Relaxed structures from a DFT study of these cases:
- Mo (Im-3m)
- pseudomorphic Mo on bare TiN(100)

They can include metastable forms and reference structures, such as a clean host or a free molecule. Learned potentials proposed many of the starting structures, and made any amorphous part.

Whole layers (MoN8Ti8, net moment 0.4 μB), relaxed in r2SCAN+rVV10 with the first 4 atoms held:
17
Lattice="2.4854 -1.6569 0 1.6569 2.4854 0 0 0 36.8" pbc="T T F"
Ti 0 0 2
N 2.071 0.414 2
N 0 0 4.112
Ti 2.071 0.414 4.112
Ti 0 0 6.227
N 2.071 0.414 6.231
N 0 0 8.334
Ti 2.071 0.414 8.349
N 2.071 0.414 10.448
Ti 0 0 10.458
Ti 2.071 0.414 12.542
N 0 0 12.574
Ti 0 0 14.682
N 2.071 0.414 14.681
N 0 0 16.745
Ti 2.071 0.414 16.796
Mo 0 0 18.754

Whole layers (MoN8Ti8), relaxed in r2SCAN+rVV10 with the first 4 atoms held:
17
Lattice="2.4854 -1.6569 0 1.6569 2.4854 0 0 0 36.8" pbc="T T F"
Ti 0 0 2
N 2.071 0.414 2
N 0 0 4.112
Ti 2.071 0.414 4.112
Ti 0 0 6.236
N 2.071 0.414 6.229
N 0.001 0 8.328
Ti 2.072 0.414 8.358
Ti 0.001 -0.001 10.429
N 2.072 0.413 10.465
N 0.002 -0.001 12.566
Ti 2.073 0.413 12.576
N 2.073 0.413 14.643
Ti 0.002 -0.001 14.684
Ti 2.073 0.413 16.704
N 0.002 -0.001 17.037
Mo 0.83 1.242 18.721

Whole layers (MoN8Ti8), relaxed in r2SCAN+rVV10 with the first 4 atoms held:
17
Lattice="2.4854 -1.6569 0 1.6569 2.4854 0 0 0 36.8" pbc="T T F"
Ti 0 0 2
N 2.071 0.414 2
N 0 0 4.112
Ti 2.071 0.414 4.112
Ti 0 0 6.236
N 2.071 0.414 6.229
N 0 0 8.328
Ti 2.071 0.414 8.358
Ti 0 0 10.429
N 2.071 0.414 10.465
N 0 0 12.566
Ti 2.071 0.414 12.576
N 2.071 0.414 14.644
Ti 0 0 14.684
Ti 2.071 0.414 16.704
N 0 0 17.036
Mo 1.243 -0.828 18.721

Whole layers (MoN8Ti8), relaxed in PBEsol with the first 4 atoms held:
17
Lattice="2.4854 -1.6569 0 1.6569 2.4854 0 0 0 36.8" pbc="T T F"
Ti 0 0 2
N 2.071 0.414 2
N 0 0 4.112
Ti 2.071 0.414 4.112
Ti 0 0 6.205
N 2.071 0.414 6.214
N 0 0 8.296
Ti 2.071 0.414 8.319
Ti 0 0 10.405
N 2.071 0.414 10.399
N 0 0 12.509
Ti 2.071 0.414 12.474
Ti 0 0 14.605
N 2.071 0.414 14.595
N 0 0 16.66
Ti 2.071 0.414 16.675
Mo 2.485 -1.657 18.629

Whole layers (MoN8Ti8), relaxed in rev-vdW-DF2 with the first 4 atoms held:
17
Lattice="2.4854 -1.6569 0 1.6569 2.4854 0 0 0 36.8" pbc="T T F"
Ti 0 0 2
N 2.071 0.414 2
N 0 0 4.112
Ti 2.071 0.414 4.112
Ti 0 0 6.23
N 2.071 0.414 6.235
N 0 0 8.341
Ti 2.071 0.414 8.358
Ti 0 0 10.469
N 2.071 0.414 10.46
N 0 0 12.589
Ti 2.071 0.414 12.558
Ti 0 0 14.699
N 2.071 0.414 14.699
N 0 0 16.776
Ti 2.071 0.414 16.805
Mo 0 0 18.776

Whole layers (MoN8Ti8), relaxed in RPBE with the first 4 atoms held:
17
Lattice="2.4854 -1.6569 0 1.6569 2.4854 0 0 0 36.8" pbc="T T F"
Ti 0 0 2
N 2.071 0.414 2
N 0 0 4.112
Ti 2.071 0.414 4.112
Ti 0 0 6.277
N 2.071 0.414 6.272
N 0 0 8.417
Ti 2.071 0.414 8.425
Ti 0 0 10.577
N 2.071 0.414 10.566
N 0 0 12.726
Ti 2.071 0.414 12.702
Ti 0 0 14.865
N 2.071 0.414 14.875
N 0 0 16.982
Ti 2.071 0.414 17.016
Mo 0 0 19.009

Whole layers (Mo2N8Ti8), relaxed in r2SCAN+rVV10 with the first 4 atoms held:
18
Lattice="2.4854 -1.6569 0 1.6569 2.4854 0 0 0 36.8" pbc="T T F"
Ti 0 0 2
N 2.071 0.414 2
N 0 0 4.112
Ti 2.071 0.414 4.112
N 2.07 0.413 6.231
Ti 1.656 2.484 6.223
N 1.655 2.483 8.329
Ti 2.07 0.412 8.351
N 2.069 0.411 10.441
Ti 1.655 2.482 10.456
Ti 2.068 0.41 12.522
N 1.654 2.481 12.577
N 2.067 0.409 14.684
Ti 1.653 2.48 14.681
N 1.652 2.479 16.708
Ti 2.066 0.407 16.852
Mo 4.136 0.82 18.82
Mo 2.062 0.402 20.289

Whole layers (Mo2N8Ti8), relaxed in PBEsol with the first 4 atoms held:
18
Lattice="2.4854 -1.6569 0 1.6569 2.4854 0 0 0 36.8" pbc="T T F"
Ti 0 0 2
N 2.071 0.414 2
N 0 0 4.112
Ti 2.071 0.414 4.112
Ti 0 0 6.2
N 2.071 0.415 6.213
N 2.485 -1.656 8.289
Ti 2.071 0.415 8.322
Ti 2.485 -1.656 10.399
N 2.071 0.415 10.393
N 2.485 -1.656 12.509
Ti 2.071 0.416 12.454
Ti 2.485 -1.655 14.602
N 2.071 0.416 14.595
N 2.485 -1.655 16.625
Ti 2.071 0.416 16.708
Mo 2.485 -1.654 18.703
Mo 2.07 0.417 20.169

Whole layers (Mo2N8Ti8), relaxed in rev-vdW-DF2 with the first 4 atoms held:
18
Lattice="2.4854 -1.6569 0 1.6569 2.4854 0 0 0 36.8" pbc="T T F"
Ti 0 0 2
N 2.071 0.414 2
N 0 0 4.112
Ti 2.071 0.414 4.112
Ti 0 0 6.223
N 2.071 0.414 6.235
N 0 0 8.332
Ti 2.071 0.414 8.36
Ti 0 0 10.462
N 2.071 0.414 10.452
Ti 2.071 0.414 12.533
N 0 0 12.589
Ti 0 0 14.7
N 2.071 0.414 14.696
N 0 0 16.738
Ti 2.071 0.414 16.838
Mo 0 0 18.843
Mo 2.071 0.414 20.344

Whole layers (Mo2N8Ti8), relaxed in RPBE with the first 4 atoms held:
18
Lattice="2.4854 -1.6569 0 1.6569 2.4854 0 0 0 36.8" pbc="T T F"
Ti 0 0 2
N 2.071 0.414 2
N 0 0 4.112
Ti 2.071 0.414 4.112
Ti 0 0 6.269
N 2.071 0.414 6.272
N 0 0 8.41
Ti 2.071 0.414 8.427
Ti 0 0 10.575
N 2.071 0.414 10.558
N 0 0 12.731
Ti 2.071 0.414 12.675
Ti 0 0 14.876
N 2.071 0.414 14.875
N 0 0 16.944
Ti 2.071 0.414 17.062
Mo 0 0 19.086
Mo 2.071 0.414 20.618

Whole layers (Mo3N8Ti8, net moment 0.7 μB), relaxed in r2SCAN+rVV10 with the first 4 atoms held:
19
Lattice="2.4854 -1.6569 0 1.6569 2.4854 0 0 0 36.8" pbc="T T F"
Ti 0 0 2
N 2.071 0.414 2
N 0 0 4.112
Ti 2.071 0.414 4.112
Ti 0 0 6.215
N 2.071 0.414 6.233
N 1.657 2.485 8.321
Ti 2.071 0.414 8.357
N 2.071 0.414 10.44
Ti 1.656 2.485 10.448
Ti 2.07 0.413 12.513
N 1.656 2.485 12.573
N 2.07 0.413 14.671
Ti 4.141 0.827 14.684
N 4.141 0.827 16.712
Ti 2.07 0.413 16.823
Mo 4.141 0.827 18.791
Mo 2.07 0.413 20.389
Mo 4.141 0.828 21.958

Whole layers (Mo3N8Ti8), relaxed in PBEsol with the first 4 atoms held:
19
Lattice="2.4854 -1.6569 0 1.6569 2.4854 0 0 0 36.8" pbc="T T F"
Ti 0 0 2
N 2.071 0.414 2
N 0 0 4.112
Ti 2.071 0.414 4.112
Ti 0 0 6.198
N 2.071 0.414 6.215
N 0 0 8.286
Ti 2.071 0.414 8.327
Ti 0 0 10.396
N 2.071 0.414 10.396
N 0 0 12.507
Ti 2.071 0.414 12.455
Ti 0 0 14.604
N 2.071 0.414 14.591
N 0.001 0 16.637
Ti 2.072 0.415 16.69
Mo 0.001 0 18.684
Mo 2.072 0.415 20.286
Mo 0.001 0 21.826

Whole layers (Mo3N8Ti8), relaxed in rev-vdW-DF2 with the first 4 atoms held:
19
Lattice="2.4854 -1.6569 0 1.6569 2.4854 0 0 0 36.8" pbc="T T F"
Ti 0 0 2
N 2.071 0.414 2
N 0 0 4.112
Ti 2.071 0.414 4.112
Ti 0 0 6.219
N 2.071 0.414 6.237
N 0 0 8.328
Ti 2.071 0.414 8.367
Ti 0 0 10.457
N 2.071 0.414 10.454
Ti 2.071 0.414 12.531
N 0 0 12.587
Ti 0 0 14.701
N 2.071 0.414 14.689
N 0 0 16.749
Ti 2.071 0.414 16.813
Mo 0 0 18.822
Mo 2.071 0.414 20.443
Mo 0 0 22.021

Whole layers (Mo3N8Ti8), relaxed in RPBE with the first 4 atoms held:
19
Lattice="2.4854 -1.6569 0 1.6569 2.4854 0 0 0 36.8" pbc="T T F"
Ti 0 0 2
N 2.071 0.414 2
N 0 0 4.112
Ti 2.071 0.414 4.112
Ti 0 0 6.257
N 2.071 0.414 6.274
N 0 0 8.399
Ti 2.071 0.414 8.436
Ti 0 0 10.562
N 2.071 0.414 10.555
N 0 0 12.724
Ti 2.071 0.414 12.661
Ti 0 0 14.875
N 2.071 0.414 14.858
N 0 0 16.952
Ti 2.071 0.414 17.015
Mo 0 0 19.053
Mo 2.071 0.414 20.709
Mo 0 0 22.328
